Relaxed point defects in HfC (Fm-3m)

Each is one defect in a periodic cell, named by the atoms that it adds and removes. Nearby atoms may have rearranged, and its site needn't be the most stable one. Unless it was free, the lattice is the bulk crystal's, which may come from another functional.

Cr in place of one Hf atom (C27CrHf26, net moment 2.5 μB), relaxed in r2SCAN:
54
Lattice="6.9609 0 -6.9609 -6.9609 -6.9609 0 0 6.9609 -6.9609" pbc="T T T"
C 0 0 -11.628
C 2.315 2.315 -11.607
C 4.646 4.646 -11.607
Hf -2.319 -2.319 -9.28
C 0 -2.321 -9.282
Hf 2.319 -2.319 -9.28
C -2.321 0 -9.282
Hf 0 0 -9.292
C 2.321 0 -9.282
Hf -2.319 2.319 -9.28
C 0 2.321 -9.282
Hf 2.319 2.319 -9.28
C 4.646 2.315 -9.276
C 2.315 4.646 -9.276
C 0 -4.667 -6.961
C -2.321 -2.321 -6.961
Hf 0 -2.331 -6.961
C 2.321 -2.321 -6.961
C -4.667 0 -6.961
Hf -2.331 0 -6.961
C 0 0 -6.961
Hf 2.331 0 -6.961
C 4.667 0 -6.961
C -2.321 2.321 -6.961
Hf 0 2.331 -6.961
C 2.321 2.321 -6.961
Hf 4.656 2.305 -6.961
C 0 4.667 -6.961
Hf 2.305 4.656 -6.961
Hf 0 -4.656 -4.656
Hf -4.656 0 -4.656
Hf 4.656 0 -4.656
Hf 0 4.656 -4.656
C -2.315 -4.646 -4.646
C -4.646 -2.315 -4.646
Hf -2.319 -2.319 -4.642
C 0 -2.321 -4.64
Hf 2.319 -2.319 -4.642
C -2.321 0 -4.64
Hf 0 0 -4.63
C 2.321 0 -4.64
Hf -2.319 2.319 -4.642
C 0 2.321 -4.64
Hf 2.319 2.319 -4.642
C -4.646 -4.646 -2.315
C -2.315 -2.315 -2.315
Hf 0 -2.305 -2.305
Hf -2.305 0 -2.305
C 0 0 -2.294
Hf 2.305 0 -2.305
Hf 0 2.305 -2.305
Hf -4.656 -4.656 0
Hf -2.305 -2.305 0
Cr 0 0 0
